Relaxed structures from a DFT study of these cases:
- an N vacancy with added F near the interface of pseudomorphic Al0.25Ga0.75N on GaN(0001)
- an N vacancy near the interface of pseudomorphic Al0.25Ga0.75N on GaN(0001)

They can include metastable forms and reference structures, such as a clean host or a free molecule. Learned potentials proposed many of the starting structures, and made any amorphous part.

A periodic cell (Al20FGa140N159, charge +1, net moment 1 μB), relaxed in r2SCAN:
320
Lattice="12.7344 0 0 0 11.0283 0 0 0 25.7721" pbc="T T T"
N -0.001 1.84 0.714
N 3.184 1.838 0.669
N 6.367 1.839 0.712
N 9.55 1.837 0.667
N 1.59 4.594 0.716
N 4.776 4.593 0.714
N 7.956 4.594 0.712
N 11.144 4.593 0.714
N 0 7.352 0.669
N 3.183 7.354 0.715
N 6.367 7.352 0.667
N 9.549 7.354 0.712
N 1.593 10.108 0.712
N 4.774 10.108 0.713
N 7.96 10.108 0.713
N 11.14 10.108 0.712
Ga 1.597 0.921 1.331
Ga 4.771 0.921 1.332
Ga 7.963 0.921 1.333
Ga 11.135 0.921 1.331
Ga -0.001 3.676 1.346
Ga 3.183 3.67 1.334
Ga 6.367 3.675 1.344
Ga 9.548 3.669 1.331
Ga 1.586 6.436 1.334
Ga 4.781 6.436 1.331
Ga 7.953 6.436 1.333
Ga 11.145 6.437 1.33
Ga -0.001 9.186 1.331
Ga 3.184 9.191 1.343
Ga 6.367 9.184 1.334
Ga 9.549 9.19 1.345
N 1.593 0.919 3.289
N 4.773 0.92 3.291
N 7.958 0.92 3.292
N 11.136 0.919 3.289
N 3.181 3.675 3.297
N 6.365 3.675 3.298
N 9.545 3.673 3.29
N 12.731 3.676 3.304
N 1.588 6.436 3.297
N 4.778 6.435 3.29
N 7.955 6.434 3.292
N 11.139 6.436 3.288
N 3.183 9.194 3.297
N 6.365 9.188 3.292
N 9.548 9.19 3.299
N 12.732 9.192 3.29
Ga 3.183 1.834 3.921
Ga 6.366 1.837 3.924
Ga 9.547 1.838 3.926
Ga 12.731 1.831 3.914
Ga 1.59 4.596 3.922
Ga 4.777 4.598 3.918
Ga 7.956 4.596 3.923
Ga 11.132 4.599 3.914
Ga 3.188 7.356 3.915
Ga 6.367 7.353 3.927
Ga 9.546 7.352 3.924
Ga 12.726 7.357 3.917
Ga 1.589 10.11 3.921
Ga 4.776 10.111 3.923
Ga 7.956 10.11 3.924
Ga 11.139 10.11 3.922
N 3.183 1.833 5.882
N 6.365 1.839 5.883
N 9.546 1.839 5.884
N 12.729 1.827 5.874
N 1.586 4.598 5.901
N 4.777 4.598 5.88
N 7.953 4.597 5.883
N 11.127 4.601 5.874
N 3.19 7.361 5.875
N 6.365 7.353 5.886
N 9.546 7.352 5.884
N 12.721 7.362 5.876
N 1.589 10.111 5.883
N 4.776 10.112 5.884
N 7.955 10.11 5.884
N 11.136 10.11 5.882
Ga 1.59 0.918 6.512
Ga 4.778 0.918 6.517
Ga 7.955 0.918 6.516
Ga 11.133 0.916 6.511
Ga 3.198 3.667 6.485
Ga 6.366 3.675 6.516
Ga 9.539 3.676 6.513
Ga 12.703 3.662 6.469
Ga 4.776 6.435 6.513
Ga 7.955 6.434 6.516
Ga 11.135 6.436 6.513
Ga 1.588 6.466 6.47
Ga 3.184 9.198 6.513
Ga 6.366 9.191 6.516
Ga 9.545 9.19 6.515
Ga 12.728 9.199 6.512
N 12.703 3.664 8.446
N 1.586 6.465 8.444
N 1.591 0.923 8.474
N 4.772 0.923 8.475
N 7.955 0.918 8.475
N 11.136 0.921 8.472
N 3.182 3.675 8.474
N 6.358 3.675 8.477
N 9.541 3.676 8.472
N 4.771 6.431 8.475
N 7.954 6.433 8.475
N 11.141 6.434 8.478
N 3.181 9.195 8.477
N 6.364 9.189 8.474
N 9.547 9.189 8.476
N 12.731 9.198 8.473
Ga 1.569 4.608 8.819
Ga 3.184 1.831 9.118
Ga 6.367 1.836 9.114
Ga 9.543 1.839 9.107
Ga 12.73 1.827 9.092
Ga 4.777 4.599 9.121
Ga 7.95 4.597 9.108
Ga 11.121 4.599 9.105
Ga 3.19 7.359 9.093
Ga 6.366 7.353 9.111
Ga 9.543 7.353 9.111
Ga 12.721 7.367 9.103
Ga 1.589 10.113 9.111
Ga 4.779 10.112 9.108
Ga 7.954 10.109 9.111
Ga 11.135 10.112 9.104
F 1.1 4.888 10.792
N 0.005 1.831 11.056
N 3.205 1.815 11.069
N 6.374 1.831 11.072
N 9.548 1.84 11.063
N 4.792 4.59 11.073
N 7.952 4.6 11.065
N 11.101 4.597 11.069
N 3.187 7.349 11.057
N 6.361 7.346 11.065
N 9.546 7.349 11.068
N 12.713 7.392 11.065
N 1.589 10.118 11.071
N 4.788 10.102 11.066
N 7.955 10.106 11.069
N 11.132 10.118 11.062
Ga 1.61 0.926 11.721
Ga 4.797 0.903 11.72
Ga 7.962 0.911 11.713
Ga 11.121 0.908 11.711
Ga 6.381 3.666 11.709
Ga 9.512 3.672 11.716
Ga 4.781 6.421 11.721
Ga 7.952 6.433 11.712
Ga 11.132 6.441 11.716
Ga 3.195 9.214 11.7
Ga 6.373 9.179 11.713
Ga 9.544 9.187 11.701
Ga 12.717 9.228 11.716
Ga 3.246 3.633 11.776
Ga 12.563 3.586 11.754
Ga 1.581 6.633 11.768
N 0.007 3.678 13.644
N 3.187 9.183 13.643
N 9.555 9.189 13.645
N 1.632 0.934 13.675
N 4.756 0.924 13.676
N 7.998 0.933 13.671
N 11.12 0.939 13.667
N 3.224 3.617 13.731
N 9.558 3.638 13.672
N 6.38 3.67 13.652
N 1.561 6.448 13.671
N 4.812 6.445 13.675
N 7.932 6.447 13.67
N 11.176 6.45 13.67
N 6.373 9.148 13.67
N 0.002 9.155 13.671
Ga 0.011 1.822 14.305
Al 3.201 1.813 14.305
Ga 6.377 1.832 14.3
Al 9.555 1.836 14.282
Ga 1.619 4.58 14.283
Ga 4.805 4.594 14.319
Ga 7.966 4.593 14.3
Ga 11.136 4.603 14.306
Al 6.375 7.35 14.282
Ga 3.205 7.353 14.307
Ga 9.549 7.354 14.294
Al 12.723 7.357 14.292
Ga 1.597 10.103 14.297
Ga 4.785 10.1 14.298
Ga 7.963 10.107 14.294
Ga 11.142 10.108 14.297
N 3.19 1.825 16.188
N 9.557 1.835 16.171
N 0.007 1.872 16.247
N 1.566 4.574 16.233
N 7.935 4.574 16.249
N 11.18 4.575 16.247
N 0.004 7.349 16.173
N 6.373 7.348 16.172
N 3.188 7.383 16.248
N 9.556 7.385 16.245
N 1.627 10.086 16.246
N 4.749 10.084 16.248
N 7.995 10.088 16.245
N 11.116 10.09 16.246
N 6.373 1.87 16.25
N 4.819 4.577 16.262
Ga 1.603 0.915 16.865
Ga 4.779 0.914 16.864
Ga 7.971 0.918 16.858
Ga 11.139 0.92 16.859
Al 0.007 3.675 16.852
Ga 3.191 3.663 16.855
Al 6.377 3.671 16.86
Ga 9.555 3.664 16.86
Ga 1.589 6.431 16.857
Ga 4.79 6.435 16.865
Ga 7.957 6.434 16.858
Ga 11.151 6.436 16.86
Ga 0.004 9.181 16.859
Al 3.188 9.187 16.855
Ga 6.374 9.178 16.858
Al 9.554 9.188 16.852
N 0.005 3.674 18.738
N 6.373 3.672 18.745
N 3.187 9.187 18.741
N 9.555 9.188 18.739
N 1.627 0.934 18.813
N 4.748 0.933 18.814
N 7.997 0.935 18.809
N 11.114 0.936 18.809
N 3.187 3.635 18.807
N 9.556 3.635 18.809
N 1.562 6.448 18.807
N 7.93 6.449 18.809
N 11.179 6.449 18.809
N 4.812 6.451 18.813
N 0.004 9.149 18.809
N 6.372 9.149 18.809
Ga 0.004 1.843 19.419
Al 3.188 1.835 19.416
Ga 6.373 1.841 19.42
Al 9.555 1.835 19.416
Ga 1.591 4.588 19.419
Ga 4.785 4.588 19.418
Ga 7.958 4.589 19.419
Ga 11.153 4.589 19.418
Al 0.004 7.349 19.416
Ga 3.187 7.356 19.419
Al 6.372 7.35 19.418
Ga 9.554 7.357 19.418
Ga 1.601 10.102 19.42
Ga 4.774 10.101 19.42
Ga 7.969 10.103 19.417
Ga 11.14 10.103 19.418
N 3.187 1.836 21.302
N 9.554 1.836 21.302
N 0.003 7.35 21.301
N 6.37 7.35 21.303
N 0.003 1.875 21.372
N 6.37 1.873 21.373
N 1.562 4.574 21.372
N 4.811 4.574 21.372
N 7.929 4.574 21.373
N 11.179 4.574 21.372
N 3.186 7.388 21.372
N 9.554 7.388 21.372
N 1.627 10.088 21.373
N 4.745 10.087 21.373
N 7.995 10.088 21.371
N 11.112 10.088 21.371
Ga 1.601 0.921 21.977
Ga 4.771 0.92 21.977
Ga 7.968 0.92 21.977
Ga 11.139 0.921 21.977
Al 0.003 3.674 21.978
Ga 3.186 3.666 21.977
Al 6.37 3.674 21.977
Ga 9.554 3.667 21.977
Ga 1.588 6.435 21.978
Ga 4.785 6.435 21.977
Ga 7.955 6.435 21.977
Ga 11.152 6.435 21.977
Ga 0.002 9.18 21.977
Al 3.186 9.188 21.978
Ga 6.37 9.181 21.977
Al 9.553 9.188 21.977
N 1.628 0.938 23.932
N 4.741 0.938 23.932
N 7.995 0.938 23.931
N 11.109 0.938 23.931
N 3.184 3.635 23.932
N 9.552 3.635 23.931
N 0.001 3.675 23.869
N 6.368 3.675 23.869
N 1.558 6.452 23.933
N 4.811 6.452 23.932
N 7.925 6.452 23.931
N 11.178 6.452 23.932
N 0.001 9.148 23.931
N 6.368 9.149 23.931
N 3.185 9.188 23.869
N 9.552 9.189 23.868
Ga 0.001 1.841 24.532
Al 3.185 1.837 24.541
Ga 6.369 1.841 24.531
Al 9.551 1.837 24.54
Ga 1.589 4.592 24.533
Ga 4.78 4.592 24.532
Ga 7.956 4.592 24.531
Ga 11.147 4.592 24.532
Al 0.001 7.351 24.541
Ga 3.185 7.355 24.533
Al 6.368 7.351 24.541
Ga 9.551 7.356 24.531
Ga 1.597 10.106 24.53
Ga 4.773 10.106 24.531
Ga 7.964 10.106 24.532
Ga 11.139 10.106 24.531

A periodic cell (Al20FGa140N159), relaxed in r2SCAN:
320
Lattice="12.7344 0 0 0 11.0283 0 0 0 25.7721" pbc="T T T"
N 3.184 1.837 0.664
N 6.366 1.838 0.71
N 9.547 1.835 0.663
N 12.732 1.837 0.71
N 1.588 4.592 0.711
N 4.776 4.592 0.71
N 7.954 4.594 0.709
N 11.141 4.592 0.71
N 0 7.351 0.664
N 3.183 7.353 0.711
N 6.367 7.352 0.665
N 9.548 7.353 0.709
N 1.593 10.105 0.707
N 4.774 10.107 0.71
N 7.959 10.106 0.712
N 11.138 10.104 0.708
Ga 1.597 0.918 1.327
Ga 4.77 0.92 1.333
Ga 7.961 0.919 1.336
Ga 11.132 0.917 1.329
Ga 3.182 3.668 1.332
Ga 6.366 3.673 1.344
Ga 9.545 3.667 1.329
Ga 12.732 3.674 1.343
Ga 1.586 6.435 1.332
Ga 4.781 6.435 1.331
Ga 7.953 6.435 1.335
Ga 11.144 6.437 1.327
Ga 3.183 9.191 1.344
Ga 6.366 9.183 1.337
Ga 9.548 9.188 1.348
Ga 12.733 9.184 1.331
N 1.594 0.912 3.281
N 4.772 0.917 3.288
N 7.955 0.916 3.292
N 11.13 0.911 3.282
N 3.18 3.671 3.29
N 6.364 3.672 3.295
N 9.54 3.667 3.282
N 12.727 3.671 3.297
N 1.588 6.434 3.291
N 4.779 6.433 3.285
N 7.955 6.431 3.291
N 11.138 6.436 3.28
N 3.183 9.192 3.295
N 6.364 9.186 3.293
N 9.546 9.186 3.3
N 12.731 9.188 3.286
Ga 3.181 1.83 3.921
Ga 6.363 1.834 3.93
Ga 9.545 1.833 3.928
Ga 12.729 1.818 3.903
Ga 1.589 4.593 3.917
Ga 4.775 4.596 3.918
Ga 7.953 4.593 3.927
Ga 11.125 4.598 3.904
Ga 9.547 7.348 3.931
Ga 3.188 7.354 3.915
Ga 6.367 7.351 3.933
Ga 12.725 7.353 3.919
Ga 1.588 10.105 3.929
Ga 4.775 10.11 3.931
Ga 7.955 10.107 3.931
Ga 11.139 10.103 3.929
N 12.724 1.801 5.85
N 3.178 1.828 5.875
N 6.36 1.835 5.886
N 9.544 1.832 5.883
N 1.581 4.591 5.886
N 4.776 4.598 5.873
N 7.948 4.593 5.881
N 11.111 4.6 5.852
N 9.55 7.345 5.888
N 3.194 7.359 5.867
N 6.367 7.352 5.887
N 12.722 7.354 5.871
N 1.588 10.103 5.886
N 4.774 10.112 5.887
N 7.956 10.106 5.887
N 11.138 10.096 5.885
Ga 12.682 3.641 6.425
Ga 1.587 0.913 6.519
Ga 4.769 0.919 6.532
Ga 7.95 0.915 6.524
Ga 11.13 0.903 6.516
Ga 3.198 3.663 6.48
Ga 6.361 3.674 6.524
Ga 9.534 3.671 6.517
Ga 4.776 6.433 6.521
Ga 7.957 6.43 6.525
Ga 11.142 6.427 6.525
Ga 1.592 6.463 6.469
Ga 3.185 9.193 6.525
Ga 6.363 9.191 6.527
Ga 9.545 9.182 6.526
Ga 12.731 9.184 6.531
N 12.662 3.623 8.356
N 1.604 6.451 8.426
N 1.589 0.923 8.477
N 4.756 0.934 8.488
N 7.946 0.915 8.478
N 11.127 0.897 8.473
N 3.181 3.681 8.454
N 6.351 3.676 8.476
N 9.529 3.666 8.47
N 4.78 6.436 8.472
N 7.961 6.431 8.479
N 11.158 6.419 8.486
N 0.006 9.171 8.49
N 3.183 9.193 8.479
N 6.361 9.197 8.481
N 9.548 9.179 8.482
Ga 1.538 4.579 8.748
Ga 6.358 1.841 9.123
Ga 9.539 1.828 9.113
Ga 12.717 1.822 9.085
Ga 3.168 1.859 9.149
Ga 4.77 4.607 9.135
Ga 7.944 4.593 9.118
Ga 11.122 4.576 9.107
Ga 9.559 7.34 9.121
Ga 3.195 7.354 9.119
Ga 6.372 7.358 9.117
Ga 1.592 10.111 9.124
Ga 4.771 10.123 9.126
Ga 7.957 10.106 9.119
Ga 11.145 10.088 9.12
Ga 0.023 7.33 9.151
F 0.795 4.67 10.511
N 6.366 1.845 11.077
N 9.544 1.823 11.069
N 12.713 1.819 11.052
N 3.155 1.957 11.096
N 4.822 4.624 11.073
N 7.941 4.604 11.071
N 11.04 4.58 11.076
N 0.095 7.287 11.105
N 9.578 7.342 11.076
N 3.232 7.39 11.065
N 6.395 7.379 11.068
N 1.598 10.136 11.079
N 7.967 10.11 11.074
N 11.166 10.074 11.075
N 4.778 10.158 11.08
Ga 7.949 0.914 11.716
Ga 11.125 0.876 11.709
Ga 1.607 0.957 11.719
Ga 4.745 0.982 11.719
Ga 6.36 3.682 11.712
Ga 9.484 3.661 11.723
Ga 7.973 6.44 11.713
Ga 11.181 6.425 11.714
Ga 4.812 6.454 11.712
Ga 0.039 9.147 11.718
Ga 3.194 9.214 11.706
Ga 6.366 9.213 11.714
Ga 9.557 9.178 11.703
Ga 12.513 3.573 11.753
Ga 3.116 3.907 11.783
Ga 1.766 6.297 11.781
N 0.006 3.684 13.645
N 1.63 0.947 13.679
N 4.75 0.945 13.68
N 7.993 0.939 13.676
N 11.118 0.939 13.669
N 9.552 3.639 13.682
N 6.379 3.681 13.66
N 1.578 6.47 13.74
N 4.822 6.461 13.679
N 7.939 6.455 13.675
N 11.186 6.452 13.677
N 0.01 9.157 13.678
N 3.194 9.2 13.655
N 6.374 9.162 13.674
N 9.558 9.193 13.651
N 3.222 3.638 13.758
Ga 0.01 1.831 14.302
Al 3.197 1.844 14.296
Ga 6.371 1.845 14.296
Al 9.554 1.837 14.281
Ga 1.623 4.602 14.3
Ga 4.798 4.606 14.317
Ga 7.963 4.601 14.3
Ga 11.137 4.607 14.304
Al 0.011 7.358 14.288
Ga 3.206 7.367 14.312
Al 6.379 7.36 14.28
Ga 9.561 7.355 14.291
Ga 1.601 10.114 14.292
Ga 4.784 10.12 14.291
Ga 7.966 10.112 14.292
Ga 11.152 10.107 14.29
N 3.189 1.832 16.191
N 9.557 1.839 16.174
N 0.001 7.357 16.184
N 6.378 7.357 16.175
N 9.558 7.39 16.248
N 4.753 10.095 16.25
N 7.997 10.094 16.248
N 11.118 10.095 16.247
N 0.004 1.877 16.251
N 6.374 1.878 16.254
N 1.56 4.576 16.26
N 4.821 4.587 16.272
N 7.936 4.581 16.255
N 11.179 4.579 16.252
N 3.198 7.395 16.265
N 1.628 10.094 16.251
Al 9.557 9.193 16.847
Ga 1.604 0.923 16.86
Ga 4.777 0.924 16.859
Ga 7.97 0.924 16.854
Ga 11.14 0.923 16.855
Al 0.005 3.679 16.856
Ga 3.191 3.671 16.851
Al 6.376 3.679 16.858
Ga 9.555 3.669 16.856
Ga 1.592 6.44 16.85
Ga 4.794 6.444 16.864
Ga 7.96 6.441 16.855
Ga 11.154 6.441 16.857
Ga 0.006 9.187 16.855
Al 3.191 9.197 16.854
Ga 6.374 9.187 16.853
N 0.002 3.677 18.745
N 6.374 3.677 18.748
N 3.188 9.195 18.745
N 9.556 9.191 18.739
N 1.627 0.94 18.815
N 4.749 0.939 18.815
N 7.997 0.939 18.81
N 11.114 0.939 18.81
N 3.189 3.64 18.812
N 9.555 3.639 18.811
N 1.564 6.455 18.81
N 4.815 6.457 18.819
N 7.931 6.455 18.812
N 11.179 6.453 18.813
N 0.004 9.155 18.812
N 6.372 9.154 18.81
Ga 0.003 1.846 19.417
Al 3.188 1.841 19.413
Ga 6.373 1.845 19.416
Al 9.555 1.839 19.413
Ga 1.591 4.594 19.412
Ga 4.785 4.594 19.414
Ga 7.959 4.594 19.416
Ga 11.152 4.593 19.416
Al 0.005 7.353 19.412
Ga 3.188 7.362 19.414
Al 6.373 7.355 19.416
Ga 9.556 7.361 19.414
Ga 1.601 10.108 19.416
Ga 4.775 10.108 19.416
Ga 7.97 10.107 19.413
Ga 11.141 10.107 19.414
N 3.186 1.839 21.302
N 9.553 1.838 21.301
N 0.003 7.353 21.301
N 6.371 7.354 21.304
N 0.002 1.876 21.373
N 6.371 1.876 21.373
N 1.561 4.577 21.371
N 4.811 4.577 21.372
N 7.929 4.577 21.372
N 11.178 4.577 21.373
N 3.186 7.391 21.372
N 9.554 7.391 21.371
N 1.627 10.091 21.373
N 4.746 10.09 21.373
N 7.995 10.091 21.37
N 11.112 10.091 21.371
Ga 1.601 0.924 21.974
Ga 4.771 0.923 21.974
Ga 7.968 0.923 21.974
Ga 11.138 0.923 21.974
Al 0.003 3.677 21.974
Ga 3.186 3.67 21.973
Al 6.37 3.677 21.974
Ga 9.553 3.669 21.974
Ga 1.588 6.437 21.973
Ga 4.785 6.438 21.973
Ga 7.955 6.438 21.974
Ga 11.152 6.438 21.973
Ga 0.002 9.183 21.972
Al 3.186 9.19 21.975
Ga 6.37 9.184 21.975
Al 9.553 9.191 21.974
N 1.627 0.939 23.93
N 4.741 0.939 23.93
N 7.994 0.938 23.929
N 11.108 0.938 23.93
N 3.184 3.636 23.93
N 9.551 3.635 23.93
N 0 3.676 23.867
N 6.367 3.675 23.866
N 1.558 6.453 23.93
N 4.811 6.453 23.93
N 7.925 6.453 23.929
N 11.178 6.453 23.93
N 0 9.149 23.928
N 6.368 9.15 23.93
N 3.185 9.19 23.867
N 9.55 9.19 23.866
Ga 0 1.841 24.529
Al 3.185 1.838 24.538
Ga 6.368 1.841 24.53
Al 9.55 1.836 24.538
Ga 1.589 4.592 24.53
Ga 4.78 4.592 24.53
Ga 7.955 4.593 24.529
Ga 11.146 4.592 24.529
Al 0.001 7.352 24.538
Ga 3.185 7.356 24.53
Al 6.368 7.352 24.539
Ga 9.55 7.356 24.529
Ga 1.596 10.106 24.527
Ga 4.773 10.107 24.53
Ga 7.963 10.106 24.532
Ga 11.139 10.105 24.529

A periodic cell (Al20FGa140N159, charge +1, net moment 1 μB), relaxed in r2SCAN:
320
Lattice="12.7344 0 0 0 11.0283 0 0 0 25.7721" pbc="T T T"
N 0 1.838 0.714
N 3.185 1.836 0.669
N 6.369 1.837 0.712
N 9.551 1.835 0.667
N 1.591 4.592 0.716
N 4.778 4.592 0.714
N 7.958 4.592 0.712
N 11.145 4.592 0.714
N 0.001 7.35 0.669
N 3.184 7.352 0.714
N 6.369 7.35 0.667
N 9.551 7.352 0.712
N 1.594 10.105 0.712
N 4.775 10.105 0.712
N 7.961 10.106 0.713
N 11.141 10.105 0.712
Ga 1.597 0.918 1.33
Ga 4.773 0.918 1.331
Ga 7.965 0.919 1.333
Ga 11.136 0.918 1.331
Ga 0 3.673 1.346
Ga 3.185 3.668 1.334
Ga 6.369 3.673 1.343
Ga 9.55 3.667 1.331
Ga 1.587 6.434 1.335
Ga 4.782 6.435 1.331
Ga 7.955 6.434 1.333
Ga 11.147 6.435 1.331
Ga 0 9.183 1.332
Ga 3.185 9.189 1.344
Ga 6.368 9.182 1.333
Ga 9.551 9.188 1.345
N 1.594 0.913 3.288
N 4.777 0.914 3.29
N 7.961 0.915 3.292
N 11.139 0.914 3.29
N 0 3.671 3.305
N 3.185 3.669 3.297
N 6.37 3.671 3.297
N 9.549 3.668 3.289
N 1.591 6.43 3.297
N 4.779 6.432 3.29
N 7.958 6.43 3.292
N 11.143 6.432 3.29
N 0 9.185 3.292
N 3.184 9.188 3.299
N 6.368 9.184 3.292
N 9.55 9.186 3.299
Ga -0.001 1.825 3.914
Ga 3.185 1.827 3.918
Ga 6.369 1.832 3.922
Ga 9.55 1.833 3.926
Ga 1.593 4.591 3.922
Ga 4.781 4.594 3.914
Ga 7.96 4.592 3.922
Ga 11.136 4.594 3.914
Ga 3.188 7.35 3.918
Ga 6.37 7.349 3.927
Ga 9.55 7.348 3.923
Ga 12.731 7.351 3.922
Ga 1.592 10.104 3.924
Ga 4.779 10.104 3.923
Ga 7.959 10.106 3.924
Ga 11.142 10.104 3.923
N 3.187 1.82 5.877
N 6.369 1.832 5.883
N 9.55 1.832 5.884
N 12.732 1.819 5.874
N 1.593 4.587 5.901
N 4.786 4.595 5.875
N 7.96 4.591 5.882
N 11.132 4.595 5.874
N 6.369 7.347 5.885
N 9.551 7.346 5.883
N 3.189 7.351 5.881
N 12.731 7.351 5.882
N 1.592 10.103 5.885
N 4.778 10.102 5.883
N 7.959 10.104 5.883
N 11.142 10.101 5.883
Ga 1.592 0.91 6.514
Ga 4.782 0.908 6.513
Ga 7.959 0.911 6.515
Ga 11.137 0.907 6.513
Ga 3.21 3.655 6.471
Ga 6.373 3.669 6.511
Ga 9.545 3.669 6.511
Ga 12.708 3.654 6.469
Ga 1.593 6.449 6.485
Ga 4.779 6.431 6.513
Ga 7.96 6.428 6.515
Ga 11.14 6.431 6.513
Ga -0.001 9.189 6.517
Ga 3.186 9.189 6.516
Ga 6.37 9.184 6.516
Ga 9.549 9.184 6.516
N 3.208 3.655 8.445
N 12.709 3.653 8.446
N 1.592 0.916 8.478
N 4.779 0.91 8.473
N 7.959 0.912 8.474
N 11.139 0.908 8.472
N 6.368 3.669 8.474
N 9.549 3.669 8.472
N 1.593 6.431 8.475
N 4.773 6.429 8.475
N 7.96 6.428 8.473
N 11.146 6.429 8.475
N 0.003 9.183 8.476
N 3.182 9.184 8.478
N 6.369 9.183 8.474
N 9.55 9.182 8.476
Ga 1.591 4.568 8.82
Ga 3.191 1.818 9.104
Ga 6.37 1.829 9.108
Ga 9.548 1.83 9.106
Ga 12.727 1.815 9.104
Ga 4.784 4.596 9.092
Ga 7.96 4.593 9.102
Ga 11.131 4.596 9.092
Ga 6.371 7.348 9.11
Ga 9.549 7.346 9.112
Ga 3.192 7.352 9.12
Ga 12.729 7.352 9.119
Ga 1.591 10.103 9.113
Ga 4.781 10.1 9.109
Ga 7.959 10.103 9.111
Ga 11.14 10.098 9.108
F 1.583 4.024 10.794
N 3.206 1.806 11.066
N 6.371 1.836 11.068
N 9.548 1.837 11.063
N 12.711 1.795 11.069
N 4.775 4.601 11.056
N 7.961 4.599 11.061
N 11.138 4.6 11.055
N 6.367 7.342 11.065
N 9.555 7.338 11.07
N 3.196 7.376 11.072
N 12.731 7.372 11.069
N 1.591 10.114 11.072
N 4.791 10.102 11.066
N 7.958 10.104 11.069
N 11.134 10.097 11.065
Ga 1.594 0.912 11.719
Ga 4.802 0.89 11.716
Ga 7.961 0.912 11.711
Ga 11.112 0.884 11.715
Ga 6.39 3.672 11.698
Ga 9.528 3.67 11.709
Ga 4.772 6.445 11.72
Ga 7.959 6.434 11.713
Ga 11.153 6.443 11.721
Ga 3.192 9.212 11.708
Ga 6.374 9.178 11.713
Ga 9.546 9.178 11.701
Ga 12.73 9.206 11.72
Ga 3.347 3.574 11.768
Ga 12.564 3.565 11.754
Ga 1.598 6.508 11.775
N 0.006 3.679 13.643
N 6.366 3.681 13.642
N 9.551 9.192 13.647
N 1.624 0.941 13.672
N 4.748 0.942 13.671
N 7.991 0.941 13.668
N 11.111 0.941 13.671
N 3.183 3.642 13.671
N 9.555 3.645 13.665
N 1.564 6.496 13.731
N 4.807 6.457 13.674
N 7.93 6.452 13.67
N 11.178 6.457 13.674
N 3.189 9.203 13.651
N 6.369 9.157 13.671
N 12.731 9.167 13.676
Ga 0.003 1.826 14.307
Al 3.184 1.826 14.293
Ga 6.371 1.842 14.295
Al 9.55 1.841 14.281
Ga 1.593 4.624 14.282
Ga 4.79 4.611 14.306
Ga 7.96 4.6 14.294
Ga 11.134 4.61 14.305
Ga 3.201 7.375 14.318
Al 6.373 7.357 14.282
Ga 9.548 7.357 14.295
Al 12.723 7.375 14.304
Ga 1.593 10.11 14.301
Ga 4.783 10.114 14.3
Ga 7.96 10.112 14.293
Ga 11.137 10.113 14.3
N 3.185 1.842 16.174
N 9.551 1.843 16.169
N 0.001 1.878 16.248
N 6.369 1.879 16.245
N 1.562 4.581 16.233
N 4.807 4.581 16.248
N 7.929 4.58 16.244
N 11.176 4.581 16.246
N 6.369 7.355 16.171
N 9.551 7.391 16.246
N 12.728 7.362 16.187
N 4.747 10.097 16.249
N 7.991 10.095 16.245
N 11.111 10.097 16.249
N 3.191 7.397 16.262
N 1.624 10.096 16.25
Ga 1.599 0.926 16.862
Ga 4.773 0.927 16.859
Ga 7.966 0.925 16.856
Ga 11.133 0.927 16.859
Al 0.003 3.681 16.852
Ga 3.182 3.674 16.857
Al 6.37 3.678 16.853
Ga 9.55 3.671 16.858
Ga 1.586 6.444 16.854
Ga 4.787 6.443 16.865
Ga 7.953 6.44 16.857
Ga 11.146 6.442 16.864
Ga -0.001 9.192 16.865
Al 3.186 9.199 16.86
Ga 6.37 9.186 16.857
Al 9.55 9.194 16.853
N 0.002 3.68 18.738
N 6.368 3.679 18.739
N 3.184 9.195 18.745
N 9.552 9.193 18.74
N 1.625 0.942 18.811
N 4.744 0.942 18.809
N 7.993 0.941 18.807
N 11.11 0.942 18.809
N 3.184 3.642 18.807
N 9.552 3.641 18.808
N 1.56 6.454 18.807
N 4.811 6.454 18.813
N 7.927 6.454 18.808
N 11.175 6.454 18.812
N 0.001 9.157 18.814
N 6.368 9.154 18.809
Ga 0.001 1.849 19.418
Al 3.185 1.842 19.416
Ga 6.369 1.848 19.418
Al 9.551 1.841 19.416
Ga 1.587 4.596 19.418
Ga 4.782 4.594 19.419
Ga 7.954 4.595 19.418
Ga 11.149 4.594 19.419
Al 0.001 7.355 19.416
Ga 3.184 7.362 19.418
Al 6.369 7.355 19.417
Ga 9.551 7.362 19.419
Ga 1.599 10.11 19.422
Ga 4.772 10.109 19.419
Ga 7.966 10.108 19.417
Ga 11.136 10.109 19.419
N 3.185 1.84 21.302
N 9.552 1.839 21.301
N 0.001 7.353 21.302
N 6.369 7.353 21.303
N 0.001 1.878 21.372
N 6.368 1.877 21.371
N 1.56 4.577 21.372
N 4.809 4.577 21.372
N 7.927 4.577 21.371
N 11.177 4.577 21.372
N 3.184 7.391 21.372
N 9.552 7.391 21.372
N 1.625 10.092 21.374
N 4.744 10.092 21.373
N 7.993 10.092 21.371
N 11.11 10.092 21.372
Ga 1.599 0.925 21.978
Ga 4.77 0.924 21.977
Ga 7.966 0.924 21.976
Ga 11.137 0.924 21.977
Al 0.001 3.677 21.978
Ga 3.184 3.67 21.978
Al 6.368 3.677 21.977
Ga 9.552 3.669 21.977
Ga 1.586 6.438 21.977
Ga 4.783 6.438 21.977
Ga 7.953 6.438 21.977
Ga 11.15 6.438 21.977
Ga 0 9.184 21.977
Al 3.185 9.191 21.977
Ga 6.369 9.184 21.977
Al 9.551 9.191 21.977
N 1.627 0.939 23.933
N 4.741 0.939 23.931
N 7.995 0.938 23.93
N 11.109 0.939 23.931
N 3.184 3.636 23.933
N 9.552 3.635 23.931
N 0.001 3.676 23.869
N 6.368 3.676 23.868
N 1.558 6.452 23.932
N 4.811 6.453 23.932
N 7.925 6.452 23.931
N 11.178 6.453 23.932
N 0 9.149 23.931
N 6.368 9.149 23.931
N 3.185 9.189 23.869
N 9.551 9.19 23.868
Ga 0.001 1.842 24.532
Al 3.185 1.838 24.542
Ga 6.368 1.841 24.531
Al 9.551 1.837 24.54
Ga 1.589 4.592 24.533
Ga 4.78 4.592 24.532
Ga 7.956 4.592 24.531
Ga 11.147 4.592 24.532
Al 0.001 7.351 24.541
Ga 3.184 7.356 24.532
Al 6.368 7.352 24.54
Ga 9.551 7.356 24.531
Ga 1.596 10.106 24.531
Ga 4.773 10.106 24.531
Ga 7.963 10.106 24.532
Ga 11.139 10.106 24.531
